Relaxed structures from a DFT study of a free-standing 0.66 nm thick (100) film of Nb (Im-3m); 4 atomic layers

They can include metastable forms, forms that only their symmetry keeps from distorting, and reference structures, such as a clean host or a free molecule. Many lattices were held, and may come from another functional.

A film (4 Nb atoms), relaxed in PBEsol:
4
Lattice="3.3199 0 0 0 3.3199 0 0 0 20" pbc="T T F"
Nb 1.66 1.66 7.721
Nb 0 0 9.173
Nb 1.66 1.66 10.827
Nb 0 0 12.279

A film (4 Nb atoms), relaxed in r2SCAN:
4
Lattice="3.3199 0 0 0 3.3199 0 0 0 20" pbc="T T F"
Nb 1.66 1.66 7.669
Nb 0 0 9.168
Nb 1.66 1.66 10.832
Nb 0 0 12.331

A film (4 Nb atoms, net moment 1.3 μB), relaxed in r2SCAN:
4
Lattice="3.3199 0 0 0 3.3199 0 0 0 20" pbc="T T F"
Nb 1.66 1.66 7.672
Nb 0 0 9.166
Nb 1.66 1.66 10.834
Nb 0 0 12.328
